Relaxed surfaces of GeIn4Te5 (I4/m)

Miller indices refer to the conventional cell with roughly a = 9.7 Å, c = 6.1 Å. A slab's termination, or an adsorbate's site, needn't be the most stable one. Unless it was free, the lattice is the bulk crystal's, which may come from another functional.

A (310) slab (4 Ge, 16 In and 20 Te atoms), relaxed in r2SCAN+rVV10 with the first 20 atoms held:
40
Lattice="6.1235 0 0 3.0618 15.3699 0 0 0 23.6913" pbc="T T F"
Te 6.124 3.08 10.244
In 0 0 10.336
In 3.062 3.047 10.308
In 6.124 6.175 10.309
In 3.062 9.222 10.281
Te 6.124 9.287 10.315
Te 3.062 12.296 10.309
Ge 6.124 12.296 10.309
Te 6.124 15.305 10.303
Te 3.062 6.142 10.373
Te 6.124 12.302 13.318
In 3.062 0.027 13.383
Te 3.062 3.139 13.389
In 6.124 3.074 13.355
Ge 3.062 6.148 13.383
Te 6.124 6.148 13.383
Te 3.062 9.157 13.377
In 6.124 9.222 13.41
In 3.062 12.268 13.382
Te 3.062 15.364 13.447
Te 3.064 9.226 7.012
Te 6.109 0.014 7.132
Te 6.121 6.085 7.113
Te 2.857 3.068 7.162
In 3.066 -0.001 7.334
In 6.121 9.172 7.327
In 3.055 12.319 7.334
Te 6.121 12.291 7.295
Ge 6.273 3.082 7.437
In 3.074 6.178 7.365
In 6.111 12.266 16.326
Ge 9.035 15.362 16.254
In 3.057 3.075 16.358
In 6.131 6.125 16.357
Te 3.065 6.153 16.397
In 3.064 9.271 16.365
Te 3.266 0.006 16.53
Te 6.138 3.059 16.56
Te 3.064 12.358 16.579
Te 6.121 9.218 16.679

A (001) slab (4 Ge, 16 In and 20 Te atoms), relaxed in r2SCAN+rVV10 with the first 20 atoms held:
40
Lattice="9.7208 0 0 0 9.7208 0 0 0 23.5253" pbc="T T F"
Te 0 0 10.232
In 6.796 0.946 10.232
Te 3.903 2.007 10.232
In 0.946 2.925 10.232
Te 7.713 3.903 10.232
Ge 4.86 4.86 10.232
Te 2.007 5.818 10.232
In 8.775 6.796 10.232
Te 5.818 7.713 10.232
In 2.925 8.775 10.232
Ge 0 0 13.294
Te 6.868 0.957 13.294
In 3.914 1.936 13.294
Te 0.957 2.853 13.294
In 7.785 3.914 13.294
Te 4.86 4.86 13.294
In 1.936 5.806 13.294
Te 8.764 6.868 13.294
In 5.806 7.785 13.294
Te 2.853 8.764 13.294
Te 6.865 0.987 7.043
Te 0.987 2.856 7.043
Te 8.734 6.865 7.043
Te 2.856 8.734 7.043
In 3.929 1.895 7.271
In 7.825 3.929 7.271
Te 4.86 4.86 7.291
In 1.895 5.791 7.271
In 5.791 7.825 7.271
Ge 0 0 7.445
Ge 4.86 4.86 16.081
Te 0 0 16.234
In 6.756 0.931 16.254
In 0.931 2.965 16.254
In 8.79 6.756 16.254
In 2.965 8.79 16.254
Te 3.874 2.005 16.482
Te 7.716 3.874 16.482
Te 2.005 5.847 16.482
Te 5.847 7.716 16.482

A (100) slab (6 Ge, 24 In and 30 Te atoms), relaxed in r2SCAN+rVV10 with the first 24 atoms held:
60
Lattice="9.7208 0 0 0 12.2471 0 0 0 28.9211" pbc="T T F"
Te 4.86 0 12.03
Ge 4.86 3.062 12.03
Te 4.86 6.124 12.03
Ge 4.86 9.185 12.03
In 1.936 0 12.976
Te 2.007 3.062 12.988
In 1.936 6.124 12.976
Te 2.007 9.185 12.988
Te 8.764 0 14.038
In 8.775 3.062 13.966
Te 8.764 6.124 14.038
In 8.775 9.185 13.966
Te 5.818 3.062 14.883
Te 5.818 9.185 14.883
In 5.806 0 14.955
In 5.806 6.124 14.955
Te 2.853 0 15.934
In 2.925 3.062 15.945
Te 2.853 6.124 15.934
In 2.925 9.185 15.945
Ge 0 0 16.891
Te 0 3.062 16.891
Ge 0 6.124 16.891
Te 0 9.185 16.891
Te 9.538 9.388 7.159
Ge 9.477 12.058 7.326
In 6.83 3.061 8.039
Te 6.593 6.26 7.99
Te 6.775 12.127 7.967
In 6.84 9.169 8.301
Te 3.918 3.103 9.088
In 3.868 0.023 9.16
In 3.942 6.128 9.243
Te 3.86 9.155 9.182
Te 0.946 6.136 9.948
In 0.953 9.144 9.899
Te 0.844 12.234 9.947
In 1.035 3.085 10.135
In 7.75 6.116 10.784
In 7.695 0.012 10.975
Te 7.689 3.088 11.038
Te 7.763 9.176 11.085
Te 6.826 6.121 17.82
Te 6.902 0.025 17.881
In 6.882 9.205 17.935
In 6.832 3.052 18.132
In 3.839 0.027 18.808
Te 3.907 3.095 18.957
In 3.873 6.089 18.985
Te 4.012 9.157 18.957
In 0.909 3.084 19.681
Te 0.915 0.045 19.77
Te 0.996 6.098 19.782
In 0.994 9.207 19.768
In 7.734 6.107 20.612
In 7.729 0.006 20.885
Te 7.975 3.202 20.929
Te 7.792 9.066 20.931
Ge 5.096 8.991 21.577
Te 5.025 6.321 21.722

A (101) slab (6 Ge, 24 In and 30 Te atoms), relaxed in r2SCAN+rVV10:
60
Lattice="7.5247 0 0 -2.4916 14.8417 0 0 0 29.8836" pbc="T T F"
Te -1.18 14.174 7.12
In 2.425 8.039 7.55
Te 5.976 2.147 8.063
In 3.65 0.433 8.207
Te 5.015 9.617 8.282
In -0.021 11.53 8.498
In 1.21 4.107 8.552
Te 3.894 5.746 9.216
Te 2.775 13.114 9.173
Ge 7.44 0.115 9.357
Ge 6.075 7.584 9.799
Te 1.346 9.049 10.304
Te 2.459 1.824 10.411
In 5.026 3.357 10.635
In 3.81 10.732 10.765
Te 0.025 4.957 11.317
Te -1.194 12.448 11.254
In 2.521 6.683 11.68
In 1.342 14.08 11.813
Te 5.105 8.405 12.284
Te 6.231 1.122 12.448
In 0.042 10.182 12.801
In 1.196 2.779 13.011
Te 3.803 4.403 13.396
Te 2.596 11.787 13.442
In 5.089 13.567 13.827
In 6.318 6.131 13.921
Te 1.345 7.827 14.365
Te 2.549 0.446 14.479
Ge 5.037 2.064 14.795
Ge 3.783 9.573 15.088
Te -1.253 11.191 15.405
Te -0.049 3.811 15.518
In 2.502 5.506 15.962
In 1.24 12.912 16.057
Te 3.732 14.692 16.441
Te 5.017 7.235 16.488
In 0.1 8.858 16.872
In 1.254 1.455 17.082
Te 2.59 10.515 17.436
Te 3.715 3.232 17.6
In 4.986 12.399 18.071
In 6.299 4.954 18.203
Te 1.271 6.68 18.566
Te -0.002 14.031 18.63
In 5.01 0.905 19.119
In 3.795 8.28 19.249
Te -1.163 9.813 19.473
Te -0.05 2.588 19.58
Ge 2.745 4.053 20.085
Ge 1.38 11.522 20.526
Te 4.927 5.891 20.667
Te 3.553 13.365 20.711
In 0.086 7.53 21.332
In 1.317 0.107 21.386
Te 3.806 2.02 21.601
In 5.17 11.204 21.676
Te 2.844 9.49 21.821
In 6.396 3.598 22.334
Te -0.016 12.305 22.764

A (110) slab (2 Ge, 8 In and 10 Te atoms), relaxed in r2SCAN+rVV10:
20
Lattice="6.1235 0 0 3.0618 6.8736 0 0 0 26.6877" pbc="T T F"
Te 3.062 1.497 7.176
In 6.124 1.712 7.203
Te 6.124 4.462 8.482
In 3.062 4.094 8.612
Ge 3.062 0.205 9.647
Te 6.124 0.185 9.861
In 6.124 2.871 11.23
Te 3.062 2.861 11.34
In 3.062 5.615 12.544
Te 6.124 5.554 12.625
In 3.062 1.259 14.144
Te 6.124 1.32 14.062
Te 3.062 4.013 15.347
In 6.124 4.003 15.457
Te 6.124 6.689 16.827
Ge 3.062 6.669 17.041
In 3.062 2.779 18.075
Te 6.124 2.411 18.206
In 6.124 5.162 19.485
Te 3.062 5.376 19.512

A (211) slab (6 Ge, 24 In and 30 Te atoms), relaxed in r2SCAN+rVV10:
60
Lattice="11.4724 0 0 4.9028 14.2284 0 0 0 24.9744" pbc="T T F"
Te 13.973 13.969 7.361
In 10.725 9.429 7.48
Te 7.511 5.089 7.657
Te 9.869 12.397 7.904
In 6.433 8.364 8.015
In 3.938 1.177 8.068
In 8.369 2.39 8.102
Te 5.699 11.498 8.559
Te 3.288 4.374 8.656
Ge 16.125 14.129 9.102
Ge 2.541 7.012 9.188
Te 10.882 3.021 9.285
Te 13.159 10.166 9.284
In 12.185 12.921 9.565
In 9.722 5.779 9.653
Te 8.889 8.794 9.998
Te 6.439 1.681 10.114
In 5.804 4.657 10.081
In 8.135 11.803 10.176
Te 4.834 7.571 10.611
Te 2.594 0.493 10.874
In 4.203 10.575 10.91
In 1.808 3.456 11.046
Te 12.317 6.431 11.345
Te 14.705 13.481 11.413
In 9.056 2.239 11.737
In 11.531 9.39 11.679
Te 8.099 5.159 12.067
Te 10.569 12.276 12.156
Ge 7.513 8.133 12.405
Ge 4.744 0.873 12.569
Te 6.591 10.959 12.818
Te 4.158 3.847 12.907
In 3.201 6.768 13.237
In 5.628 13.844 13.295
Te 11.413 2.575 13.63
Te 13.927 9.754 13.561
In 10.449 5.551 13.928
Te 9.663 8.513 14.1
In 12.957 12.659 14.064
Te 7.423 1.435 14.363
In 9.024 11.432 14.798
In 6.453 4.349 14.894
Te 5.818 7.325 14.861
Te 3.368 0.213 14.976
In 2.535 3.227 15.322
In 4.975 10.313 15.409
Te 12.848 5.985 15.689
Te 15.473 13.069 15.69
Ge 9.716 1.995 15.787
Ge 12.507 9.105 15.873
Te 8.969 4.632 16.318
Te 11.461 11.737 16.416
In 3.888 6.616 16.873
In 8.319 7.829 16.906
In 5.824 0.642 16.959
Te 7.291 10.838 17.07
Te 4.746 3.917 17.317
In 6.434 13.805 17.494
Te 14.659 9.266 17.613

A (130) slab (8 Ge, 32 In and 40 Te atoms), relaxed in r2SCAN+rVV10:
80
Lattice="6.1235 0 0 0 30.7398 0 0 0 26.6359" pbc="T T F"
Te 3.062 30.634 7.312
Ge 0 30.609 7.605
Te 3.062 4.314 7.745
Te 0 19.907 7.746
In 0 4.05 7.849
In 3.062 19.699 7.965
Te 3.062 8.385 8.234
Te 0 23.94 8.38
In 0 8.539 8.472
In 3.062 24.067 8.598
Te 3.062 12.746 8.803
In 0 12.779 9.024
Te 0 28.241 9.041
In 3.062 28.455 9.237
Te 3.062 17.053 9.41
In 3.062 1.891 9.469
In 0 17.495 9.55
Te 0 1.612 9.763
Ge 3.062 6.125 9.874
Ge 0 21.642 9.966
Te 0 6.023 10.191
Te 3.062 21.568 10.33
In 3.062 10.331 10.534
In 0 25.69 10.834
Te 0 10.396 10.886
Te 3.062 25.927 11.011
In 3.062 14.647 11.196
Te 0 14.66 11.366
Te 3.062 30.113 11.631
In 0 29.993 11.713
Te 3.062 3.657 12.035
In 3.062 18.943 11.99
Te 0 19.068 12.076
In 0 3.67 12.239
Te 3.062 8 12.549
In 0 7.842 12.641
In 3.062 23.357 12.836
Te 0 23.453 12.769
Te 3.062 12.329 13.114
Ge 0 12.317 13.181
Te 0 27.633 13.522
Ge 3.062 27.644 13.455
In 0 16.605 13.8
Te 3.062 16.509 13.866
In 3.062 1.38 13.995
Te 0 1.222 14.087
In 3.062 5.552 14.397
Te 0 5.565 14.6
Te 3.062 20.893 14.56
In 0 21.019 14.645
In 3.062 9.969 14.923
Te 0 9.849 15.005
Te 3.062 25.302 15.27
In 0 25.315 15.44
Te 0 14.034 15.625
In 3.062 14.271 15.802
Te 3.062 29.566 15.75
In 0 29.631 16.102
Te 0 18.394 16.306
Te 3.062 3.199 16.445
Ge 3.062 18.319 16.67
Ge 0 3.097 16.762
Te 3.062 7.61 16.873
In 3.062 22.467 17.086
In 0 7.331 17.167
Te 0 22.908 17.226
In 0 11.506 17.399
Te 3.062 11.721 17.595
In 3.062 27.183 17.612
Te 0 27.216 17.833
In 0 15.895 18.038
In 3.062 0.683 18.164
Te 3.062 16.022 18.256
Te 0 0.837 18.402
In 0 20.263 18.671
In 3.062 5.172 18.787
Te 0 4.908 18.891
Te 3.062 20.054 18.89
Ge 3.062 9.353 19.031
Te 0 9.328 19.324

A (121) slab (6 Ge, 24 In and 30 Te atoms), relaxed in r2SCAN+rVV10:
60
Lattice="11.4887 0 0 4.961 14.2082 0 0 0 25.0062" pbc="T T F"
In 4.871 0.866 7.141
In 4.078 5.22 7.109
In 11.507 6.639 7.108
In 0.866 2.348 7.159
Ge 10.65 10.848 7.568
Te 12.27 9.098 8.938
Te 5.685 3.278 9.022
Te 9.048 6.133 9.047
Te 8.323 10.387 9.015
Te 15.601 11.955 9.031
Te 11.423 13.089 9.023
Te 2.418 0.418 9.082
Te 9.929 1.812 9.06
Te 13.116 4.769 9.082
Te 4.867 7.521 9.077
Ge 16.34 14.169 10.518
In 3.326 2.741 10.733
In 10.576 4.24 10.681
In 6.575 5.739 10.67
Ge 2.666 7.021 10.735
In 9.883 8.504 10.652
In 5.623 10.043 10.66
In 7.387 1.414 10.766
In 13.294 11.327 10.751
In 9.035 12.696 10.767
Te 4.047 5.259 12.424
Te 4.877 0.843 12.497
Te 0.867 2.483 12.509
Te 8.16 3.83 12.499
Te 11.411 6.648 12.516
Te 7.419 8.122 12.499
Te 3.286 9.412 12.508
Te 10.783 10.885 12.49
Te 14.034 13.704 12.507
Te 6.658 12.274 12.583
In 9.846 1.911 14.241
In 13.159 4.838 14.239
In 2.418 0.585 14.273
In 8.901 6.207 14.255
In 5.082 7.49 14.346
Ge 8.039 10.512 14.272
In 4.13 11.795 14.336
In 11.619 13.293 14.325
In 12.311 9.03 14.355
Ge 5.854 3.364 14.488
Te 7.305 1.513 15.947
Te 3.326 2.908 15.924
Te 5.838 10.012 15.929
Te 9.078 12.765 15.924
Te 0.06 0.047 15.984
Te 10.771 4.444 15.984
Te 6.593 5.578 15.975
Te 13.871 7.146 15.991
Te 13.146 11.4 15.96
Te 9.924 8.435 16.068
Ge 11.544 6.686 17.439
In 4.879 0.977 17.848
In 0.873 2.459 17.866
In 10.687 10.895 17.898
In 6.628 12.313 17.897
